Relaxed structures: P-3m1 SrMg2Bi2(0001) on P3221 SiO2(10-11)

5 cells of SrMg2Bi2(0001) on 3 of SiO2(10-11), with [11-20] along [1-210]; the film is strained by +1.6% and −1.2% in the plane and +0.0% along its normal. The learned potential PET-MAD placed the film on the substrate, for up to three pairs of terminations. DFT then relaxed up to 6 Å on each side of the interface, with the rest of the substrate held and the rest of the film rigid, and the same atoms of each slab alone.

The interface (30 Bi, 30 Mg, 108 O, 54 Si and 15 Sr atoms), relaxed in r2SCAN+rVV10:
237
Lattice="4.874 0 0 -2.437 20.5212 0 0 0 56" pbc="T T F"
O 3.217 0.142 7.13
O 0.78 6.982 7.13
O 3.217 13.823 7.13
O 3.18 5.485 7.277
O 0.743 12.325 7.277
O -1.694 19.166 7.277
Si 2.142 6.693 7.74
Si -0.295 13.533 7.74
Si 2.142 20.373 7.74
O 1.702 3.316 7.862
O -0.735 10.157 7.862
O 1.702 16.997 7.862
Si 2.88 4.304 8.32
Si 0.443 11.144 8.32
Si -1.994 17.985 8.32
O 0.51 1.047 8.475
O 2.947 7.887 8.475
O 0.51 14.728 8.475
Si 0.67 2.579 8.868
O 4.133 3.442 8.884
Si 3.107 9.419 8.868
O 1.696 10.282 8.884
Si 0.67 16.259 8.868
O -0.741 17.123 8.884
O 1.983 5.482 9.319
O -0.454 12.323 9.319
O 1.983 19.163 9.319
O 1.455 2.608 10.317
O -0.982 9.449 10.317
O 1.455 16.289 10.317
O 3.413 0.697 10.688
Si 1.172 5.924 10.709
O 0.976 7.538 10.688
Si -1.265 12.764 10.709
O -1.461 14.378 10.688
Si 1.172 19.605 10.709
O -0.284 5.261 10.91
O 2.153 12.101 10.91
O -0.284 18.941 10.91
Si 2.519 1.904 11.327
Si 0.082 8.745 11.327
Si 2.519 15.585 11.327
O 3.544 3.045 11.906
O 2.13 5.372 11.885
O 1.107 9.886 11.906
O -0.307 12.213 11.885
O -1.33 16.726 11.906
O 2.13 19.053 11.885
Si 3.569 4.657 12.033
Si 1.132 11.497 12.033
Si -1.305 18.338 12.033
O 1.675 1.264 12.543
O -0.762 8.105 12.543
O 1.675 14.945 12.543
O 4.112 5.041 13.501
O 1.675 11.881 13.501
O -0.762 18.721 13.501
Si 1.132 1.648 14.011
Si 3.569 8.488 14.011
Si 1.132 15.329 14.011
O 1.107 3.26 14.138
O 3.544 10.1 14.138
O 1.107 16.941 14.138
O 4.529 1.033 14.206
O 2.092 7.874 14.206
O -0.345 14.714 14.206
Si 0.173 4.455 14.683
Si 2.61 11.295 14.683
Si 0.173 18.136 14.683
O 2.092 1.036 15.159
O 1.107 5.65 15.228
O -0.345 7.877 15.159
O -1.33 12.49 15.228
O 2.092 14.717 15.159
O 1.107 19.331 15.228
Si 3.569 0.421 15.354
Si 1.132 7.262 15.354
Si -1.305 14.102 15.354
O 4.112 3.869 15.864
O 1.675 10.709 15.864
O -0.762 17.55 15.864
O 4.112 0.805 16.823
O 1.675 7.645 16.823
O -0.762 14.486 16.823
Si 3.569 4.253 17.332
Si 1.132 11.093 17.332
Si -1.305 17.933 17.332
O 2.092 3.638 17.527
O 3.544 5.864 17.459
O -0.345 10.478 17.527
O 1.107 12.705 17.459
O 2.092 17.319 17.527
O -1.33 19.545 17.459
Si 0.173 0.219 18.004
Si 2.61 7.06 18.004
Si 0.173 13.9 18.004
O 1.107 1.414 18.549
O -0.345 3.641 18.481
O 3.544 8.255 18.549
O 2.092 10.481 18.481
O 1.107 15.095 18.549
O -0.345 17.322 18.481
Si 1.132 3.026 18.676
Si 3.569 9.866 18.676
Si 1.132 16.707 18.676
O 1.675 6.474 19.186
O -0.762 13.314 19.186
O 1.675 20.154 19.186
O 1.675 3.41 20.144
O -0.762 10.25 20.144
O 1.675 17.091 20.144
O -0.523 6.088 20.577
Si 0.954 6.754 20.598
Si -1.326 13.669 20.643
O 2.064 13.04 20.737
Si 1.142 20.504 20.663
O -1.36 15.278 20.812
O -0.326 19.853 20.756
O 3.442 1.567 20.91
O 0.862 8.343 20.922
Si 2.639 16.53 21.325
Si 2.484 2.776 21.383
Si 0.068 9.652 21.416
O 1.912 6.074 21.701
Si 3.432 5.555 21.816
O -0.36 13.024 21.776
O 2.135 19.889 21.798
O 3.46 3.94 21.903
O 1.111 10.813 21.857
Si 1.139 12.431 21.911
O -1.248 17.693 21.853
Si -1.239 19.302 21.958
O 1.394 2.273 22.481
O 1.768 16.071 22.6
O -0.815 9.293 22.749
O 4.105 6.116 23.133
O 1.806 12.887 23.3
O -0.577 19.757 23.361
Si 0.783 2.714 23.916
O 0.993 4.288 24.11
Si 1.517 16.437 24.149
O 4.086 2.373 24.17
Si -1.058 9.574 24.331
O 1.209 18.026 24.311
Si -0.002 5.567 24.45
O 3.405 11.132 24.506
O 0.298 15.458 24.534
Si 0.313 19.326 24.644
O 1.004 6.821 24.681
Si 2.428 12.418 24.702
O 1.6 1.737 25.006
O 2.758 8.603 25.039
O 3.728 0.082 25.122
O 2.774 16.161 25.125
O 0.323 9.395 25.251
O -1.511 13.626 25.325
Si 3.223 1.709 25.392
O 3.844 5.219 25.568
Si 1.334 8.056 25.628
Si -0.905 15.138 25.562
O 1.308 12.271 25.826
O -0.646 19.098 25.899
Mg 0.522 0.021 26.422
Mg 0.432 10.828 26.801
Mg 3.267 5.379 27.308
Mg 2.262 13.376 27.298
Mg -0.07 18.107 27.544
Bi 3.428 2.396 27.913
Bi -0.041 15.16 28.027
Bi 0.877 7.082 28.096
Bi 2.892 10.876 28.453
Bi 2.422 19.079 28.723
Sr 0.706 4.003 29.983
Sr 2.583 0.024 30.345
Sr 3.018 8.225 30.313
Sr 0.354 12.261 30.329
Sr 2.7 16.378 30.379
Bi 0.356 1.359 32.312
Bi 2.794 5.463 32.312
Bi 0.357 9.567 32.312
Bi 2.794 13.672 32.312
Bi 0.356 17.776 32.312
Mg 2.795 2.71 33.27
Mg 0.358 6.814 33.27
Mg 2.794 10.918 33.27
Mg 0.357 15.022 33.27
Mg -2.079 19.127 33.27
Mg 0.361 1.372 35.261
Mg 2.798 5.476 35.261
Mg 0.361 9.58 35.261
Mg 2.798 13.684 35.261
Mg 0.361 17.789 35.261
Bi 2.796 2.723 36.22
Bi 0.359 6.827 36.22
Bi 2.796 10.931 36.22
Bi 0.359 15.036 36.22
Bi -2.078 19.14 36.22
Sr 0.358 4.092 38.236
Sr 2.795 8.196 38.236
Sr 0.358 12.301 38.236
Sr 2.795 16.405 38.236
Sr 0.358 20.509 38.236
Bi 0.356 1.359 40.248
Bi 2.794 5.463 40.248
Bi 0.357 9.567 40.248
Bi 2.794 13.672 40.248
Bi 0.356 17.776 40.248
Mg 2.795 2.71 41.207
Mg 0.358 6.814 41.207
Mg 2.794 10.918 41.207
Mg 0.357 15.022 41.207
Mg -2.079 19.127 41.207
Mg 0.361 1.372 43.197
Mg 2.798 5.476 43.197
Mg 0.361 9.58 43.197
Mg 2.798 13.684 43.197
Mg 0.361 17.789 43.197
Bi 2.796 2.723 44.156
Bi 0.359 6.827 44.156
Bi 2.796 10.931 44.156
Bi 0.359 15.036 44.156
Bi -2.078 19.14 44.156
Sr 0.361 4.08 46.186
Sr 2.798 8.184 46.186
Sr 0.361 12.288 46.186
Sr 2.798 16.392 46.186
Sr 0.361 20.496 46.186
Bi 0.355 1.347 48.312
Bi 2.792 5.451 48.312
Bi 0.355 9.556 48.312
Bi 2.792 13.66 48.312
Bi 0.355 17.764 48.312
Mg 2.79 2.693 48.872
Mg 0.353 6.797 48.872
Mg 2.79 10.901 48.872
Mg 0.353 15.005 48.872
Mg -2.084 19.11 48.872

The strained slab of P-3m1 SrMg2Bi2(0001) alone (30 Bi, 30 Mg and 15 Sr atoms), relaxed in r2SCAN+rVV10:
75
Lattice="4.874 0 0 -2.437 20.5212 0 0 0 34.56" pbc="T T F"
Mg 0.318 1.461 6.615
Mg 2.753 5.565 6.614
Mg 0.317 9.669 6.614
Mg 2.753 13.773 6.614
Mg 0.316 17.878 6.614
Bi 2.754 2.806 7.206
Bi 0.316 6.91 7.204
Bi 2.753 11.015 7.206
Bi 0.316 15.118 7.204
Bi -2.121 19.222 7.206
Sr 0.317 4.179 9.35
Sr 0.317 12.387 9.35
Sr 2.754 16.491 9.35
Sr 2.754 0.074 9.351
Sr 2.755 8.282 9.35
Bi 0.317 1.429 11.359
Bi 2.754 5.533 11.359
Bi 0.317 9.637 11.359
Bi 2.754 13.741 11.359
Bi 0.317 17.846 11.359
Mg 2.755 2.779 12.318
Mg 0.318 6.884 12.318
Mg 2.755 10.988 12.318
Mg 0.318 15.092 12.318
Mg -2.119 19.196 12.318
Mg 0.321 1.441 14.308
Mg 2.758 5.546 14.308
Mg 0.321 9.65 14.308
Mg 2.758 13.754 14.308
Mg 0.321 17.858 14.308
Bi 2.756 2.793 15.268
Bi 0.319 6.897 15.268
Bi 2.756 11.001 15.268
Bi 0.319 15.105 15.268
Bi -2.118 19.21 15.268
Sr 2.755 0.058 17.283
Sr 0.318 4.162 17.283
Sr 2.755 8.266 17.283
Sr 0.318 12.37 17.283
Sr 2.755 16.475 17.283
Bi 0.317 1.429 19.296
Bi 2.754 5.533 19.296
Bi 0.317 9.637 19.296
Bi 2.754 13.741 19.296
Bi 0.317 17.846 19.296
Mg 2.755 2.779 20.254
Mg 0.318 6.884 20.254
Mg 2.755 10.988 20.254
Mg 0.318 15.092 20.254
Mg -2.119 19.196 20.254
Mg 0.321 1.441 22.245
Mg 2.758 5.546 22.245
Mg 0.321 9.65 22.245
Mg 2.758 13.754 22.245
Mg 0.321 17.858 22.245
Bi 2.756 2.793 23.204
Bi 0.319 6.897 23.204
Bi 2.756 11.001 23.204
Bi 0.319 15.105 23.204
Bi -2.118 19.21 23.204
Sr 2.758 0.045 25.234
Sr 0.321 4.149 25.234
Sr 2.758 8.253 25.234
Sr 0.321 12.358 25.234
Sr 2.758 16.462 25.234
Bi 0.316 1.417 27.36
Bi 2.752 5.521 27.36
Bi 0.316 9.625 27.36
Bi 2.753 13.729 27.36
Bi 0.316 17.834 27.36
Mg 2.75 2.762 27.92
Mg 0.313 6.867 27.92
Mg 2.75 10.971 27.92
Mg 0.313 15.075 27.92
Mg -2.124 19.179 27.92

The interface (30 Bi, 30 Mg, 108 O, 54 Si and 15 Sr atoms), relaxed in r2SCAN+rVV10:
237
Lattice="4.874 0 0 -2.437 20.5212 0 0 0 57.6" pbc="T T F"
O 4.256 2.595 7.093
O 1.819 9.436 7.093
O -0.618 16.276 7.093
Si 3.633 3.105 8.386
Si 1.196 9.945 8.386
Si -1.241 16.786 8.386
O 3.651 4.836 8.586
O 1.214 11.677 8.586
O -1.223 18.517 8.586
O 2.072 2.795 8.774
O -0.365 9.635 8.774
O 2.072 16.476 8.774
Si 3.029 5.871 9.548
Si 0.592 12.712 9.548
Si -1.845 19.552 9.548
O 1.151 0.482 9.644
O 3.588 7.322 9.644
O 1.151 14.162 9.644
Si 1.095 2.146 9.835
O 4.458 2.668 9.782
Si 3.532 8.986 9.835
O 2.021 9.509 9.782
Si 1.095 15.826 9.835
O -0.416 16.349 9.782
O 1.733 5.514 10.391
O -0.704 12.354 10.391
O 1.733 19.195 10.391
O 1.631 2.411 11.343
O -0.806 9.251 11.343
O 1.631 16.092 11.343
Si 1.123 5.906 11.865
Si -1.314 12.747 11.865
Si 1.123 19.587 11.865
O 3.544 0.659 11.968
O -0.387 5.304 11.96
O 1.107 7.499 11.968
O 2.05 12.145 11.96
O -1.33 14.34 11.968
O -0.387 18.985 11.96
Si 2.595 1.862 12.494
Si 0.158 8.702 12.494
Si 2.595 15.543 12.494
O 3.544 3.045 13.039
O 2.075 5.252 12.98
O 1.107 9.886 13.039
O -0.362 12.092 12.98
O -1.33 16.726 13.039
O 2.075 18.933 12.98
Si 3.569 4.657 13.166
Si 1.132 11.497 13.166
Si -1.305 18.338 13.166
O 1.675 1.264 13.676
O -0.762 8.105 13.676
O 1.675 14.945 13.676
O 4.112 5.041 14.634
O 1.675 11.881 14.634
O -0.762 18.721 14.634
Si 1.132 1.648 15.144
Si 3.569 8.488 15.144
Si 1.132 15.329 15.144
O 4.529 1.033 15.339
O 1.107 3.26 15.271
O 2.092 7.874 15.339
O 3.544 10.1 15.271
O -0.345 14.714 15.339
O 1.107 16.941 15.271
Si 0.173 4.455 15.816
Si 2.61 11.295 15.816
Si 0.173 18.136 15.816
O 2.092 1.036 16.292
O -0.345 7.877 16.292
O 2.092 14.717 16.292
O 1.107 5.65 16.361
O -1.33 12.49 16.361
O 1.107 19.331 16.361
Si 3.569 0.421 16.487
Si 1.132 7.262 16.487
Si -1.305 14.102 16.487
O 4.112 3.869 16.997
O 1.675 10.709 16.997
O -0.762 17.55 16.997
O 4.112 0.805 17.956
O 1.675 7.645 17.956
O -0.762 14.486 17.956
Si 3.569 4.253 18.466
Si 1.132 11.093 18.466
Si -1.305 17.933 18.466
O 3.544 5.864 18.592
O 1.107 12.705 18.592
O -1.33 19.545 18.592
O 2.092 3.638 18.661
O -0.345 10.478 18.661
O 2.092 17.319 18.661
Si 0.173 0.219 19.137
Si 2.61 7.06 19.137
Si 0.173 13.9 19.137
O -0.345 3.641 19.614
O 2.092 10.481 19.614
O -0.345 17.322 19.614
O 1.107 1.414 19.682
O 3.544 8.255 19.682
O 1.107 15.095 19.682
Si 1.132 3.026 19.809
Si 3.569 9.866 19.809
Si 1.132 16.707 19.809
O 1.675 6.474 20.319
O -0.762 13.314 20.319
O 1.675 20.154 20.319
O 1.675 3.41 21.277
O -0.762 10.25 21.277
O 1.675 17.091 21.277
Si 3.384 0.083 21.668
O -0.556 19.989 21.739
Si 1.261 6.882 21.845
Si -1.183 13.695 21.836
O 3.496 1.631 21.931
O 1.167 8.502 21.863
O -1.233 15.333 21.879
O 2.229 13.14 22.141
O -0.16 6.224 22.162
Si 0.25 9.697 22.433
Si 2.626 16.441 22.405
Si 2.602 2.909 22.491
O 3.608 4.042 22.942
O 2.302 6.361 22.946
O 1.201 10.906 22.895
O -1.366 17.731 22.866
Si -1.395 19.306 22.946
O -0.177 13.178 22.965
O 1.836 19.851 23.003
Si 3.703 5.639 23.29
Si 1.25 12.471 23.253
O 1.652 2.302 23.63
O 1.654 15.886 23.557
O -0.588 9.158 23.705
O -0.617 19.769 24.274
Si 0.941 19.569 24.642
O 4.138 5.822 24.807
O 1.707 12.718 24.773
O 1.387 18.08 24.891
Si 1.101 16.467 24.963
Si 1.234 2.84 25.128
Si -1.13 9.697 25.125
O 1.448 4.425 25.2
O -1.003 11.312 25.186
O -0.47 16.263 25.181
O 4.545 2.521 25.348
O 2.195 9.296 25.279
O 3.931 0.083 25.639
O 1.294 6.933 25.832
O -1.097 13.852 25.806
Si 2.907 12.454 25.883
Si 0.432 5.535 25.983
O 2.123 1.96 26.144
O 1.977 15.832 26.136
Si -1.334 15.377 26.272
Si 3.688 1.583 26.358
Si 1.347 8.429 26.383
O -0.226 9.077 26.37
O 4.132 1.492 27.836
O 1.987 8.608 27.809
O -0.865 15.632 27.765
Mg 3.672 9.289 28.339
Bi 2.457 12.141 28.494
Mg -0.026 13.979 28.633
Mg 0.247 4.94 28.669
Mg -1.425 16.884 29.248
Mg 3.259 0.828 29.367
Bi 2.815 3.747 30.038
Bi -1.57 19.788 30.034
Bi 0.47 7.713 30.082
Bi 0.979 15.851 30.543
Sr 0.636 2.241 32.018
Sr 2.997 6.309 32.137
Sr 0.777 10.316 32.141
Sr 0.82 18.706 32.175
Sr -1.549 14.624 32.318
Bi 3.193 0.88 34.195
Bi 0.755 4.984 34.195
Bi 3.193 9.088 34.195
Bi 0.755 13.193 34.195
Bi -1.681 17.297 34.195
Mg 3.193 3.634 35.153
Mg 0.757 7.738 35.153
Mg 3.193 11.842 35.153
Mg 0.756 15.946 35.153
Mg -1.68 20.05 35.153
Mg 3.197 0.867 37.144
Mg 0.76 4.971 37.144
Mg 3.197 9.076 37.144
Mg 0.76 13.18 37.144
Mg -1.677 17.284 37.144
Bi 3.195 3.62 38.103
Bi 0.758 7.724 38.103
Bi 3.195 11.829 38.103
Bi 0.758 15.933 38.103
Bi -1.679 20.037 38.103
Sr 0.757 2.251 40.118
Sr 3.194 6.355 40.118
Sr 0.757 10.459 40.118
Sr -1.68 14.564 40.118
Sr 0.757 18.668 40.118
Bi 3.193 0.88 42.131
Bi 0.755 4.984 42.131
Bi 3.193 9.088 42.131
Bi 0.755 13.193 42.131
Bi -1.681 17.297 42.131
Mg 3.193 3.634 43.089
Mg 0.757 7.738 43.089
Mg 3.193 11.842 43.089
Mg 0.756 15.946 43.089
Mg -1.68 20.05 43.089
Mg 3.197 0.867 45.08
Mg 0.76 4.971 45.08
Mg 3.197 9.076 45.08
Mg 0.76 13.18 45.08
Mg -1.677 17.284 45.08
Bi 3.195 3.62 46.039
Bi 0.758 7.724 46.039
Bi 3.195 11.829 46.039
Bi 0.758 15.933 46.039
Bi -1.679 20.037 46.039
Sr 0.76 2.264 48.069
Sr 3.197 6.368 48.069
Sr 0.76 10.472 48.069
Sr -1.677 14.576 48.069
Sr 0.76 18.68 48.069
Bi 3.191 0.892 50.195
Bi 0.754 4.996 50.195
Bi 3.191 9.1 50.195
Bi 0.754 13.205 50.195
Bi -1.683 17.309 50.195
Mg 3.189 3.65 50.755
Mg 0.752 7.755 50.755
Mg 3.189 11.859 50.755
Mg 0.752 15.963 50.755
Mg -1.685 20.067 50.755
